Relaxed structures from a DFT study of As on Si's site next to interstitial F in SiO2 (P3221)

They can include metastable forms and reference structures, such as a clean host or a free molecule. Learned potentials proposed many of the starting structures, and made any amorphous part.

A periodic cell (AsFO96Si47), relaxed in HSEsol:
145
Lattice="-12.3311 4.2716 0 -2.4662 -12.8149 0 7.3987 4.2716 10.8366" pbc="T T T"
Si -6.115 -2.054 0.043
Si -10.996 -1.922 0.029
Si -8.614 2.224 0.056
O -4.713 -10.315 0.566
O -12.097 -6.098 0.664
O -7.165 -6.048 0.664
O -2.222 -6.039 0.694
O -4.666 -1.839 0.693
O -9.568 -1.7 0.723
O -7.203 2.45 0.78
O 0.179 -1.64 0.853
O -2.256 -11.12 0.988
O -9.623 -6.804 1.122
O -4.698 -6.792 1.104
O -12.048 -2.416 1.136
O -9.696 1.715 1.13
O -7.135 -2.538 1.188
O -2.153 -2.54 1.187
O -4.696 1.815 1.153
Si -3.666 -10.809 1.687
Si -11.059 -6.564 1.798
Si -6.125 -6.529 1.792
Si -1.166 -6.524 1.803
Si -3.614 -2.275 1.827
Si -8.566 -2.25 1.856
Si -11.08 1.986 1.883
Si -6.117 2.003 1.874
O -1.597 -7.952 2.397
O -1.713 0.657 2.379
O -11.554 -7.933 2.481
O -6.632 -7.887 2.485
O 0.72 -3.671 2.477
O -9.121 -3.616 2.486
O -4.1 -3.635 2.533
O -6.545 0.614 2.56
O -3.51 -9.678 2.819
O -10.96 -5.423 2.929
O -6.007 -5.385 2.916
O -1.112 -5.448 3.002
O -8.436 -1.142 3.014
O -3.532 -1.127 2.952
O -6.014 3.141 3.003
O 1.439 -1.21 3.053
Si -2.57 -8.579 3.512
Si -7.536 -8.544 3.643
Si -10.048 -4.293 3.612
Si -5.072 -4.295 3.633
Si -0.18 -4.312 3.648
Si -2.576 0.007 3.562
Si -7.498 -0.028 3.687
Si -9.98 4.237 3.653
O -3.481 -7.42 4.137
O -8.47 -7.433 4.327
O -10.996 -3.184 4.283
O -6.008 -3.176 4.306
O -1.09 -3.18 4.329
O -8.427 1.119 4.325
O -3.489 1.123 4.267
O 1.384 1.076 4.287
O -1.567 -0.62 4.647
O -1.69 -9.232 4.688
O -4.194 -4.992 4.786
O -9.118 -4.935 4.755
O 0.791 -4.945 4.764
O -6.601 -0.689 4.846
O -9.022 3.634 4.793
O -4.113 3.618 4.76
Si -3.676 -6.401 5.363
Si -8.581 -6.282 5.444
Si 1.261 -6.329 5.43
Si -1.108 -1.966 5.387
Si -3.594 2.246 5.411
Si 1.302 2.242 5.39
Si -6.118 -2.086 5.483
Si -8.52 2.259 5.456
O 0.353 -1.757 6.02
O 2.758 2.496 6.017
O -2.292 -6.136 6.132
O -7.146 -5.995 6.092
O -9.634 -1.863 6.117
O -7.077 2.521 6.108
O -2.159 2.492 6.087
O -4.685 -1.876 6.168
O -4.76 -7.047 6.361
O -4.618 1.742 6.544
O 0.212 -6.784 6.555
O -7.174 -2.583 6.592
O 2.788 -2.492 6.601
O -2.13 -2.31 6.57
O 0.311 1.807 6.577
O -7.13 6.065 6.604
Si -6.063 -6.529 7.154
Si 1.322 -2.241 7.21
Si -6.046 1.996 7.224
Si -1.131 2.043 7.239
Si 3.735 2.039 7.207
Si -1.21 -6.53 7.251
Si -8.599 -2.291 7.272
Si -3.559 -2.161 7.276
O 0.777 -3.602 7.867
O -6.584 0.631 7.868
O -1.599 0.677 7.933
O 3.226 0.683 7.896
O -1.638 -7.89 7.982
O 3.217 -7.875 8.049
O -4.221 5.06 7.982
O -5.591 -5.324 8.075
O -3.818 -3.515 8.077
O 3.847 -5.368 8.34
O -1.107 -5.346 8.337
O -3.566 -0.956 8.339
O 3.762 3.2 8.322
O 1.381 -1.111 8.352
O -5.915 3.098 8.386
O -1.063 3.176 8.376
Si -4.902 -4.24 9.005
Si -0.188 -4.211 9.002
Si -7.525 0.001 9.008
Si 2.308 0.007 9.033
Si 2.128 -8.471 9.066
Si -2.589 0.09 9.055
Si -5.089 4.28 9.074
Si -0.131 4.269 9.088
F -5.192 7.256 9.368
O 1.184 -7.292 9.603
O -5.939 -3.154 9.586
O -1.116 -3.062 9.63
O 3.893 -3.139 9.686
O 1.362 1.109 9.718
O -3.487 1.253 9.697
O -1.076 5.39 9.736
O 6.101 0.89 9.845
O -6.59 -0.669 10.129
O 0.696 -4.824 10.203
O 3.246 -0.652 10.16
O -1.731 -0.602 10.226
O 0.772 3.599 10.239
O -4.09 3.731 10.208
O -4.161 -4.933 10.252
O 5.173 3.691 10.459
As 6.219 2.358 10.716
Si 1.202 -6.22 10.811
Si -6.101 -2.062 10.758
Si -1.208 -1.995 10.831
Si 3.754 -2.019 10.832

A periodic cell (AsFO192Si95, charge +1, net moment 1 μB), relaxed in r2SCAN:
289
Lattice="-12.2978 4.2601 -10.8319 2.4596 12.7802 -10.8319 2.4596 -4.2601 -16.2478" pbc="T T T"
O -6.012 11.615 -34.917
Si -3.598 10.781 -32.506
O -7.068 11.017 -31.882
O -2.147 11.025 -31.849
O -4.606 10.255 -31.359
Si -8.518 6.267 -30.69
Si -6.066 10.502 -30.724
Si -1.149 10.536 -30.676
O -9.036 4.878 -30.057
O -6.592 9.12 -30.085
O -1.661 9.151 -30.032
O -5.983 11.617 -29.556
O -8.458 7.374 -29.514
O -3.543 7.405 -29.532
Si -7.524 8.536 -28.901
Si -2.593 8.528 -28.871
Si -5.04 12.76 -28.928
O -8.458 9.702 -28.295
O 1.181 9.787 -28.312
O -5.986 5.468 -28.237
O -3.528 9.665 -28.217
O -9.056 3.626 -27.745
O -1.656 7.882 -27.722
O -6.595 7.959 -27.711
O -9.085 12.173 -27.685
O -4.148 12.166 -27.722
O 2.749 8.009 -27.44
Si -8.542 2.236 -27.119
Si -1.152 6.493 -27.075
Si -6.064 6.58 -27.067
Si -8.536 10.775 -27.091
Si -3.62 10.79 -27.063
O 0.326 6.696 -26.462
O -7.096 2.475 -26.447
O -9.548 6.769 -26.419
O -4.603 6.815 -26.429
O -7.085 11.019 -26.433
O -2.171 11.053 -26.411
O -7.151 14.301 -26.057
O -9.575 1.707 -25.996
O -2.154 6.025 -25.898
O -7.069 6.064 -25.911
O -4.626 10.289 -25.903
O 0.285 10.32 -25.885
Si -6.086 1.984 -25.281
Si -8.531 6.273 -25.266
Si -3.618 6.272 -25.267
Si 1.342 6.262 -25.283
Si -6.088 10.519 -25.263
Si -8.529 14.736 -25.318
Si -1.179 10.533 -25.246
O -4.172 4.883 -24.665
O -6.61 0.601 -24.64
O -9.025 4.876 -24.631
O 0.847 4.871 -24.629
O -6.605 9.134 -24.62
O -1.697 9.133 -24.638
O 3.232 9.154 -24.631
O -4.136 13.376 -24.612
O -9.147 13.484 -24.525
O -6.018 3.105 -24.119
O -1.058 3.129 -24.135
O -8.483 7.381 -24.091
O -3.549 7.361 -24.077
O 1.354 7.393 -24.13
O -6.029 11.637 -24.095
O -1.119 11.63 -24.061
Si -7.532 -0.009 -23.461
Si -9.986 4.254 -23.49
Si -5.084 4.26 -23.486
Si -0.119 4.265 -23.481
Si -7.537 8.518 -23.452
Si -2.614 8.518 -23.457
Si 2.293 8.529 -23.475
Si -5.082 12.771 -23.451
O -1.054 5.419 -22.852
O -8.472 1.135 -22.828
O -3.553 1.141 -22.831
O -6.024 5.391 -22.827
O 3.797 5.389 -22.815
O -8.473 9.663 -22.809
O -3.552 9.666 -22.823
O 1.351 9.666 -22.829
O -6.014 13.932 -22.823
O -6.588 -0.611 -22.299
O -9.08 3.623 -22.309
O 0.791 3.639 -22.302
O -4.123 3.651 -22.337
O -6.606 7.894 -22.289
O -1.668 7.913 -22.296
O 3.23 7.902 -22.316
O -9.071 12.158 -22.29
O -4.153 12.162 -22.281
Si -8.543 2.25 -21.66
Si -3.603 2.274 -21.68
Si 1.318 2.257 -21.664
Si -6.083 6.506 -21.656
Si -1.143 6.521 -21.672
Si 3.756 6.524 -21.666
Si -3.612 10.779 -21.653
Si 1.298 10.779 -21.659
Si -8.531 10.781 -21.645
Si -6.08 15.018 -21.629
O -7.084 2.497 -21.017
O -2.138 2.504 -21.046
O 2.777 2.505 -21.023
O -9.541 6.723 -21.002
O -4.619 6.747 -21.026
O 0.311 6.763 -21.018
O -2.15 11.018 -21.019
O -7.063 11.051 -21.037
O -9.524 15.372 -21.017
O -9.538 1.74 -20.492
O -4.604 1.796 -20.507
O 0.316 1.753 -20.499
O -7.078 5.998 -20.486
O -2.152 6.001 -20.522
O 2.773 6.042 -20.477
O -9.518 10.283 -20.466
O -4.609 10.274 -20.486
O 0.308 10.281 -20.482
O -7.113 14.505 -20.495
Si -6.064 2.004 -19.863
Si -1.148 1.999 -19.871
Si -3.608 6.242 -19.872
Si -6.074 10.53 -19.869
Si -8.534 6.239 -19.833
Si 1.306 6.264 -19.847
Si -1.156 10.512 -19.849
Si -8.559 14.769 -19.836
O -6.63 9.146 -19.265
O -6.548 0.592 -19.247
O -1.683 0.621 -19.225
O -9.05 4.863 -19.163
O -4.135 4.855 -19.236
O 0.791 4.871 -19.219
O -1.677 9.124 -19.216
O 3.228 9.127 -19.201
O -9.131 13.392 -19.248
O -4.103 13.366 -19.218
O -3.557 -1.121 -18.683
O 1.351 -1.103 -18.707
O -10.945 3.106 -18.699
O -6.015 3.109 -18.682
O -1.085 3.113 -18.702
O -8.461 7.366 -18.676
O -3.537 7.351 -18.699
O 1.353 7.374 -18.672
O -6.01 11.637 -18.693
O -1.101 11.625 -18.678
Si -2.636 0.043 -18.055
Si 2.312 0.016 -18.066
Si -5.079 4.271 -18.062
Si -0.154 4.26 -18.06
Si -7.527 8.534 -18.073
Si -2.614 8.505 -18.054
Si -10.03 12.768 -18.053
Si -5.06 12.775 -18.059
Si -10.019 4.241 -18.03
Si 2.288 8.522 -18.033
Si -0.172 12.781 -18.047
O -8.432 1.161 -17.51
O -3.582 1.205 -17.458
O 1.391 1.166 -17.417
O -10.967 5.377 -17.39
O -6.011 5.434 -17.442
O -1.102 5.406 -17.437
O -3.564 9.648 -17.424
O -8.464 9.666 -17.411
O 1.352 9.672 -17.395
O -5.983 13.942 -17.441
O -4.158 3.684 -16.87
O 0.77 3.654 -16.88
O -1.682 7.9 -16.877
O -6.537 7.956 -16.933
O -9.053 12.171 -16.911
O -4.14 12.159 -16.886
O 0.756 12.175 -16.868
O -1.73 -0.523 -16.837
O -9.132 3.598 -16.835
Si -8.573 2.193 -16.281
Si -3.644 2.284 -16.256
Si -1.152 6.509 -16.258
Si -6.023 6.571 -16.293
Si -8.524 10.795 -16.257
Si -3.613 10.77 -16.264
Si -1.225 -1.936 -16.248
Si 1.297 2.27 -16.242
Si -11.028 6.477 -16.209
Si 1.279 10.79 -16.232
O 0.271 -1.782 -15.662
O -4.556 6.771 -15.66
O -7.163 2.466 -15.555
O -2.191 2.493 -15.593
O -9.553 6.682 -15.584
O 0.319 6.727 -15.632
O -7.06 11.035 -15.62
O -2.144 11.002 -15.644
O 2.742 11.033 -15.592
O 0.28 1.746 -15.101
O -4.666 1.759 -15.119
O -2.129 5.996 -15.077
O 2.771 5.957 -15.11
O -7.022 6.128 -15.105
O -9.516 10.299 -15.082
O -4.597 10.289 -15.077
O 0.298 10.292 -15.047
Si 1.28 -2.265 -14.492
Si -3.599 6.247 -14.465
Si 1.31 6.19 -14.475
Si -6.103 1.985 -14.429
Si -1.176 1.974 -14.446
Si -8.47 6.331 -14.447
Si -6.057 10.549 -14.449
Si -1.178 10.525 -14.444
O -1.694 0.582 -13.815
O 0.775 4.813 -13.833
O -4.157 4.869 -13.838
O -1.691 9.147 -13.788
O -6.564 9.169 -13.789
O -8.81 4.967 -13.663
O -10.541 3.151 -13.51
O 1.384 -1.127 -13.351
O -6.015 3.11 -13.274
O -1.097 3.073 -13.263
O 1.389 7.297 -13.3
O -3.546 7.356 -13.291
O -8.486 7.494 -13.328
O -1.163 11.667 -13.296
Si -5.074 4.264 -12.652
Si -2.619 -0.004 -12.625
Si -0.152 4.223 -12.644
Si -9.844 4.294 -12.631
Si -2.619 8.499 -12.633
Si 2.241 8.46 -12.601
Si -7.519 8.582 -12.63
Si -0.335 12.862 -12.611
F 2.075 11.468 -12.488
O -10.879 5.39 -12.057
O 1.372 1.133 -12.01
O -3.539 1.164 -12.003
O -6.006 5.415 -12.014
O -1.08 5.384 -12.02
O -3.574 9.623 -11.982
O 1.109 9.373 -11.838
O -1.68 -0.61 -11.458
O 0.787 3.626 -11.47
O -4.134 3.661 -11.483
O -6.621 7.906 -11.473
O -1.677 7.875 -11.477
O -9.051 3.647 -11.393
As 1.294 10.872 -11.003
Si 1.303 2.237 -10.83
Si -3.606 2.28 -10.836
Si -6.081 6.522 -10.84
Si -1.152 6.488 -10.842
O 0.308 -1.779 -10.202
O -7.086 2.474 -10.154
O -2.151 2.516 -10.185
O 0.305 6.699 -10.186
O -4.627 6.766 -10.191
O 0.295 1.732 -9.672
O -4.605 1.771 -9.673
O -7.09 6.009 -9.685
O -2.166 5.987 -9.689
O 0.391 10.299 -9.609
Si 1.296 -2.278 -9.026
Si -6.057 1.983 -9.01
Si -1.158 1.989 -9.023
Si 1.306 6.227 -9.008
Si -3.614 6.257 -9.037
O -1.697 0.608 -8.386
O 0.817 4.835 -8.354
O -4.144 4.881 -8.386
O -5.994 3.097 -7.842
O -1.078 3.096 -7.848
O 1.338 7.35 -7.844
Si -0.141 4.235 -7.198
Si -5.067 4.259 -7.215
O -3.573 1.149 -6.586
O -1.072 5.397 -6.58
O 0.761 3.612 -6.006
O -4.123 3.657 -6.048
Si -3.618 2.263 -5.415
O -2.152 2.467 -4.778
O 0.28 1.711 -4.202
O -4.611 1.773 -4.239
Si -1.183 1.996 -3.576
O -1.747 0.665 -2.855

A periodic cell (AsFO192Si95), relaxed in r2SCAN:
289
Lattice="-12.2978 4.2601 -10.8319 2.4596 12.7802 -10.8319 2.4596 -4.2601 -16.2478" pbc="T T T"
O -6.039 11.643 -34.955
Si -3.605 10.779 -32.513
O -7.066 11.021 -31.886
O -2.155 11.033 -31.856
O -4.608 10.252 -31.362
Si -8.517 6.274 -30.698
Si -6.065 10.507 -30.725
Si -1.156 10.545 -30.682
O -9.028 4.884 -30.064
O -6.594 9.125 -30.087
O -1.667 9.161 -30.036
O -5.98 11.621 -29.559
O -8.459 7.379 -29.519
O -3.544 7.408 -29.538
Si -7.524 8.538 -28.903
Si -2.596 8.53 -28.875
Si -5.041 12.77 -28.93
O -8.459 9.7 -28.293
O 1.183 9.793 -28.316
O -5.984 5.468 -28.242
O -3.532 9.665 -28.217
O -9.045 3.62 -27.757
O -1.656 7.886 -27.728
O -6.594 7.958 -27.715
O -9.084 12.166 -27.688
O -4.145 12.168 -27.727
O 2.738 8.022 -27.418
Si -8.533 2.225 -27.13
Si -1.153 6.497 -27.078
Si -6.064 6.577 -27.073
Si -8.536 10.773 -27.089
Si -3.62 10.794 -27.066
O -7.092 2.478 -26.451
O 0.322 6.701 -26.46
O -9.549 6.777 -26.414
O -4.605 6.818 -26.429
O -7.085 11.011 -26.431
O -2.169 11.051 -26.415
O -7.164 14.279 -26.061
O -9.57 1.718 -25.997
O -2.157 6.03 -25.902
O 2.845 6.042 -25.855
O -7.069 6.064 -25.917
O -4.623 10.296 -25.902
O 0.287 10.321 -25.886
Si -6.084 1.989 -25.288
Si -8.529 6.273 -25.267
Si -3.619 6.275 -25.269
Si 1.337 6.267 -25.283
Si -6.084 10.523 -25.26
Si -8.517 14.733 -25.294
Si -1.178 10.532 -25.249
O -4.171 4.887 -24.664
O -6.604 0.605 -24.642
O -9.025 4.877 -24.635
O 0.842 4.878 -24.626
O -6.594 9.135 -24.615
O -1.694 9.132 -24.64
O 3.235 9.159 -24.633
O -4.127 13.375 -24.606
O -9.176 13.46 -24.548
O -6.018 3.107 -24.121
O -1.059 3.128 -24.138
O -8.472 7.377 -24.09
O -3.55 7.365 -24.08
O 1.352 7.4 -24.13
O -6.026 11.64 -24.092
O -1.118 11.627 -24.062
Si -7.543 -0.004 -23.478
Si -9.984 4.254 -23.492
Si -5.083 4.258 -23.487
Si -0.123 4.266 -23.482
Si -7.528 8.515 -23.45
Si -2.612 8.519 -23.458
Si 2.296 8.534 -23.48
Si -5.08 12.777 -23.448
O -1.062 5.417 -22.851
O -8.474 1.14 -22.833
O -3.55 1.138 -22.83
O -6.02 5.389 -22.822
O 3.801 5.391 -22.815
O -8.468 9.654 -22.805
O -3.545 9.669 -22.823
O 1.354 9.669 -22.83
O -6.005 13.938 -22.819
O -6.609 -0.625 -22.317
O -9.075 3.627 -22.312
O 0.784 3.642 -22.3
O -4.118 3.651 -22.34
O -6.598 7.891 -22.286
O -1.668 7.911 -22.296
O 3.232 7.905 -22.32
O -9.051 12.152 -22.302
O -4.152 12.162 -22.277
Si -8.539 2.252 -21.662
Si -3.601 2.274 -21.681
Si 1.315 2.259 -21.667
Si -6.081 6.503 -21.652
Si -1.144 6.52 -21.672
Si 3.758 6.528 -21.668
Si -3.608 10.78 -21.652
Si 1.302 10.782 -21.66
Si -8.524 10.778 -21.648
Si -6.072 15.041 -21.639
O -9.529 15.372 -21.077
O -7.079 2.496 -21.022
O -2.135 2.505 -21.048
O 2.774 2.512 -21.027
O -9.539 6.717 -20.999
O -4.617 6.745 -21.021
O 0.31 6.763 -21.019
O -7.057 11.043 -21.036
O -2.147 11.02 -21.014
O -9.535 1.747 -20.494
O -4.599 1.797 -20.507
O 0.317 1.751 -20.501
O -7.077 5.997 -20.483
O -2.151 6.002 -20.518
O 2.774 6.05 -20.479
O -9.515 10.285 -20.47
O -4.602 10.268 -20.486
O 0.312 10.282 -20.484
O -7.119 14.535 -20.512
Si -6.062 2.002 -19.865
Si -1.146 2.001 -19.872
Si -3.606 6.243 -19.865
Si -6.068 10.523 -19.869
Si -8.574 14.792 -19.873
Si -8.533 6.235 -19.828
Si 1.308 6.274 -19.846
Si -1.15 10.515 -19.846
O -6.542 0.587 -19.254
O -6.621 9.139 -19.263
O -9.143 13.418 -19.271
O -1.683 0.627 -19.222
O -9.044 4.862 -19.152
O -4.134 4.86 -19.225
O 0.798 4.882 -19.213
O -1.67 9.126 -19.213
O 3.236 9.132 -19.2
O -4.096 13.362 -19.215
O -3.561 -1.112 -18.689
O 1.352 -1.088 -18.716
O -10.946 3.115 -18.701
O -6.011 3.109 -18.686
O -1.08 3.12 -18.708
O -8.462 7.37 -18.679
O -3.533 7.357 -18.697
O 1.353 7.391 -18.678
O -6.003 11.631 -18.693
O -1.092 11.625 -18.675
Si -2.639 0.048 -18.054
Si 2.324 0.019 -18.07
Si -5.083 4.27 -18.057
Si -0.15 4.264 -18.06
Si -7.525 8.532 -18.072
Si -2.607 8.508 -18.05
Si -10.024 12.781 -18.07
Si -5.056 12.771 -18.058
Si -10.016 4.24 -18.018
Si 2.294 8.53 -18.031
O -8.428 1.168 -17.518
O -3.585 1.207 -17.455
O 1.405 1.169 -17.418
O -10.963 5.385 -17.391
O -6.018 5.431 -17.437
O -1.101 5.407 -17.435
O -8.459 9.672 -17.419
O -3.554 9.652 -17.42
O 1.371 9.685 -17.387
O -5.983 13.936 -17.443
O -4.161 3.684 -16.864
O 0.771 3.655 -16.88
O -1.677 7.9 -16.875
O -6.539 7.953 -16.931
O -9.034 12.182 -16.938
O -4.138 12.16 -16.881
O 0.766 12.18 -16.862
O -1.734 -0.521 -16.836
O -9.139 3.591 -16.825
Si -8.589 2.177 -16.269
Si -3.648 2.284 -16.25
Si -1.15 6.508 -16.254
Si -6.034 6.567 -16.285
Si -8.517 10.807 -16.27
Si -3.61 10.772 -16.257
Si -1.223 -1.934 -16.25
Si 1.3 2.271 -16.243
Si -11.019 6.487 -16.209
Si 1.3 10.8 -16.217
O 0.271 -1.776 -15.662
O -4.56 6.765 -15.661
O -7.167 2.454 -15.559
O -2.19 2.494 -15.594
O -9.547 6.712 -15.593
O 0.319 6.724 -15.624
O -7.056 11.043 -15.627
O -2.145 11.011 -15.632
O 2.751 11.052 -15.567
O 0.28 1.743 -15.105
O -4.665 1.761 -15.111
O -2.133 5.995 -15.078
O 2.77 5.952 -15.109
O -7.027 6.131 -15.095
O -9.517 10.321 -15.098
O -4.599 10.287 -15.077
O 0.299 10.293 -15.052
Si 1.286 -2.262 -14.496
Si -3.603 6.247 -14.465
Si 1.31 6.181 -14.47
Si -6.061 10.548 -14.451
Si -6.11 1.986 -14.433
Si -1.176 1.971 -14.449
Si -8.484 6.327 -14.44
Si -1.17 10.53 -14.44
O -1.695 0.579 -13.819
O 0.773 4.796 -13.842
O -4.155 4.871 -13.831
O -6.571 9.171 -13.795
O -1.685 9.152 -13.784
O -8.849 4.952 -13.711
O -10.554 3.089 -13.426
O 1.383 -1.126 -13.35
O -6.02 3.113 -13.278
O -1.097 3.064 -13.26
O 1.386 7.269 -13.28
O -3.546 7.362 -13.297
O -8.49 7.486 -13.317
O -1.151 11.67 -13.29
Si -5.08 4.264 -12.652
Si -2.619 -0.005 -12.627
Si -0.151 4.217 -12.646
Si -9.845 4.278 -12.645
Si 2.24 8.446 -12.602
Si -2.618 8.502 -12.635
Si -7.523 8.574 -12.637
F 1.949 11.415 -12.559
Si -0.325 12.867 -12.601
O -10.883 5.37 -12.052
O 1.374 1.133 -12.012
O -3.539 1.162 -12.004
O -6.006 5.418 -12.013
O -1.077 5.379 -12.024
O -3.573 9.626 -11.984
O 1.104 9.326 -11.801
O -1.678 -0.609 -11.46
O 0.79 3.624 -11.471
O -4.14 3.656 -11.483
O -6.613 7.915 -11.476
O -1.68 7.871 -11.48
O -9.004 3.679 -11.403
As 1.267 10.861 -11.024
Si 1.306 2.235 -10.831
Si -3.607 2.278 -10.838
Si -6.081 6.53 -10.843
Si -1.152 6.485 -10.846
O 0.311 -1.777 -10.202
O -2.15 2.514 -10.19
O 0.305 6.695 -10.189
O -4.622 6.77 -10.198
O -7.08 2.471 -10.148
O 0.295 1.731 -9.674
O -4.6 1.766 -9.67
O -7.081 6.019 -9.68
O -2.165 5.984 -9.692
Si 1.301 -2.271 -9.024
Si -6.052 1.979 -9.008
Si -1.158 1.991 -9.025
Si 1.309 6.231 -9.013
Si -3.614 6.259 -9.043
O -1.694 0.612 -8.383
O 0.821 4.842 -8.354
O -4.148 4.883 -8.393
O -1.078 3.104 -7.857
O 1.344 7.36 -7.854
O -5.987 3.092 -7.837
Si -2.623 0.001 -7.209
Si -0.14 4.24 -7.201
Si -5.063 4.259 -7.218
O -3.57 1.148 -6.584
O -1.073 5.403 -6.585
O -4.113 3.66 -6.054
O 0.757 3.617 -6.009
Si -3.615 2.265 -5.416
O -2.15 2.468 -4.779
O 0.285 1.721 -4.203
O -4.618 1.782 -4.246
Si -1.177 2.003 -3.576
O -1.745 0.68 -2.849
